Relaxed structures from a DFT study of Ge on As's site at the antiphase boundary on (110) in AlAs (F-43m)

They can include metastable forms and reference structures, such as a clean host or a free molecule. Learned potentials proposed many of the starting structures, and made any amorphous part.

A guest at one site (Al108As107Ge, charge -1), relaxed in r2SCAN:
216
Lattice="0 11.3577 0 -12.0466 0 0 0 0 36.3408" pbc="T T T"
Al -10.039 3.054 0.905
Al -6.024 3.054 0.907
Al -2.008 3.054 0.907
As -8.031 4.474 0.89
As -4.016 4.474 0.89
As 0 4.474 0.89
Al -10.039 8.733 0.907
Al -6.023 8.733 0.906
Al -2.008 8.733 0.906
As -8.031 10.152 0.89
As -4.016 10.153 0.89
As 0 10.152 0.89
Al -8.031 0.217 2.891
Al -4.016 0.217 2.892
Al 0 0.217 2.891
As -10.039 1.635 2.922
As -6.024 1.636 2.925
As -2.008 1.636 2.925
Al -8.031 5.896 2.891
Al -4.016 5.895 2.892
Al -0.001 5.896 2.891
As -10.039 7.314 2.924
As -6.023 7.314 2.924
As -2.008 7.314 2.924
Al -10.039 3.076 4.931
Al -6.024 3.076 4.935
Al -2.008 3.076 4.935
As -8.031 4.483 4.881
As -4.016 4.482 4.882
As 0 4.483 4.881
Al -10.039 8.755 4.934
Al -6.023 8.755 4.934
Al -2.008 8.755 4.934
As -8.031 10.16 4.88
As -4.016 10.162 4.882
As -0.001 10.16 4.88
As -10.039 1.544 6.886
As -6.024 1.544 6.894
As -2.007 1.544 6.894
As -10.039 7.224 6.894
As -6.023 7.224 6.893
As -2.008 7.224 6.893
Al -8.032 0.083 6.988
Al -4.016 0.084 6.99
Al 0.001 0.083 6.988
Al -8.032 5.763 6.99
Al -4.016 5.762 6.99
Al 0 5.763 6.99
Al -12.044 4.177 8.973
Al -8.034 4.177 8.973
Al -4.016 4.173 8.971
Al -8.031 9.856 8.973
Al -4.016 9.856 8.974
Al 0 9.856 8.973
As -10.039 2.712 9.052
As -6.025 2.716 9.059
As -2.006 2.716 9.059
As -10.039 8.394 9.06
As -6.023 8.394 9.059
As -2.009 8.394 9.059
Al -10.039 1.187 11.026
Al -6.028 1.186 11.034
Al -2.004 1.186 11.034
Al -10.039 6.858 11.03
Al -6.021 6.855 11.026
Al -2.01 6.855 11.026
As -4.016 5.447 11.07
As -8.031 5.453 11.071
As -0.001 5.453 11.071
As -8.032 11.134 11.069
As -4.016 11.144 11.067
As 0.001 11.134 11.069
As -10.039 2.614 13.016
As -6.028 2.624 13.033
As -2.003 2.624 13.033
As -10.039 8.302 13.024
As -6.014 8.304 13.014
As -2.017 8.304 13.014
Al -12.037 4.041 13.078
Al -8.041 4.041 13.078
Al -4.016 4.035 13.074
Al -8.025 9.712 13.066
Al -4.016 9.727 13.063
Al -0.006 9.712 13.066
Al -10.039 6.872 15.048
Al -6.023 6.885 15.041
Al -2.009 6.885 15.041
As -12.044 11.13 15.047
As -8.034 11.13 15.047
Al -10.039 1.223 15.086
Al -6.034 1.198 15.061
Al -1.997 1.198 15.061
As -8.019 5.476 15.062
As -4.016 5.465 15.063
As -0.013 5.476 15.062
As -4.016 11.146 15.059
Ge -10.039 2.624 17.06
As -6.022 2.634 17.06
As -2.009 2.634 17.06
Al -12.008 4.019 17.06
Al -8.07 4.019 17.06
Al -4.016 4.027 17.06
As -10.039 8.301 17.06
As -6.022 8.302 17.06
As -2.009 8.302 17.06
Al -8.031 9.726 17.06
Al -4.016 9.721 17.06
Al 0 9.726 17.06
Al -10.039 1.223 19.034
Al -6.034 1.198 19.059
Al -1.997 1.198 19.059
As -8.019 5.475 19.058
As -4.016 5.465 19.057
As -0.013 5.476 19.058
Al -10.039 6.872 19.072
Al -6.023 6.885 19.079
Al -2.009 6.885 19.079
As -12.044 11.13 19.073
As -8.034 11.13 19.073
As -4.016 11.146 19.06
Al -12.037 4.041 21.041
Al -8.041 4.041 21.041
Al -4.016 4.035 21.046
As -10.039 2.614 21.103
As -6.028 2.624 21.087
As -2.003 2.624 21.087
As -10.039 8.302 21.096
As -6.014 8.304 21.106
As -2.017 8.304 21.106
Al -8.025 9.712 21.053
Al -4.016 9.727 21.056
Al -0.006 9.712 21.053
As -8.03 5.453 23.049
As -0.001 5.453 23.049
Al -10.039 1.186 23.094
Al -6.028 1.186 23.086
Al -2.004 1.186 23.086
As -4.016 5.447 23.05
Al -10.039 6.858 23.089
Al -6.021 6.855 23.094
Al -2.01 6.855 23.094
As -8.032 11.134 23.051
As -4.016 11.144 23.053
As 0.001 11.134 23.051
As -10.039 2.712 25.068
As -6.026 2.716 25.061
As -2.006 2.716 25.061
Al -12.044 4.177 25.147
Al -8.034 4.177 25.147
Al -4.016 4.173 25.149
As -10.039 8.394 25.06
As -6.023 8.394 25.061
As -2.009 8.394 25.061
Al -8.031 9.856 25.147
Al -4.016 9.856 25.146
Al 0 9.856 25.147
Al -8.032 0.083 27.132
Al -4.016 0.084 27.13
Al 0.001 0.083 27.132
Al -8.032 5.763 27.13
Al -4.016 5.762 27.13
Al 0 5.763 27.13
As -10.039 1.544 27.234
As -6.024 1.544 27.225
As -2.007 1.544 27.225
As -10.039 7.224 27.226
As -6.023 7.223 27.227
As -2.008 7.223 27.227
Al -10.039 3.076 29.189
Al -6.024 3.076 29.185
Al -2.008 3.076 29.185
As -8.031 4.483 29.238
As -4.016 4.482 29.238
As 0 4.483 29.238
Al -10.039 8.755 29.186
Al -6.023 8.755 29.186
Al -2.008 8.755 29.186
As -8.031 10.16 29.24
As -4.016 10.162 29.238
As -0.001 10.16 29.24
Al -8.031 0.217 31.229
Al -4.016 0.217 31.228
Al 0 0.217 31.229
As -10.039 1.635 31.198
As -6.024 1.636 31.195
As -2.008 1.636 31.195
Al -8.031 5.896 31.228
Al -4.016 5.895 31.228
Al -0.001 5.896 31.228
As -10.039 7.314 31.196
As -6.023 7.314 31.196
As -2.008 7.314 31.196
Al -10.039 3.054 33.214
Al -6.024 3.054 33.213
Al -2.008 3.054 33.213
As -8.031 4.474 33.23
As -4.016 4.474 33.23
As 0 4.474 33.23
Al -10.039 8.733 33.213
Al -6.023 8.733 33.213
Al -2.008 8.733 33.213
As -8.031 10.152 33.23
As -4.016 10.153 33.23
As 0 10.152 33.23
Al -8.031 0.214 35.23
Al -4.016 0.214 35.23
Al 0 0.214 35.23
As -10.039 1.636 35.23
As -6.024 1.636 35.23
As -2.008 1.636 35.23
Al -8.031 5.893 35.23
Al -4.016 5.893 35.23
Al 0 5.893 35.23
As -10.039 7.315 35.23
As -6.023 7.315 35.23
As -2.008 7.315 35.23
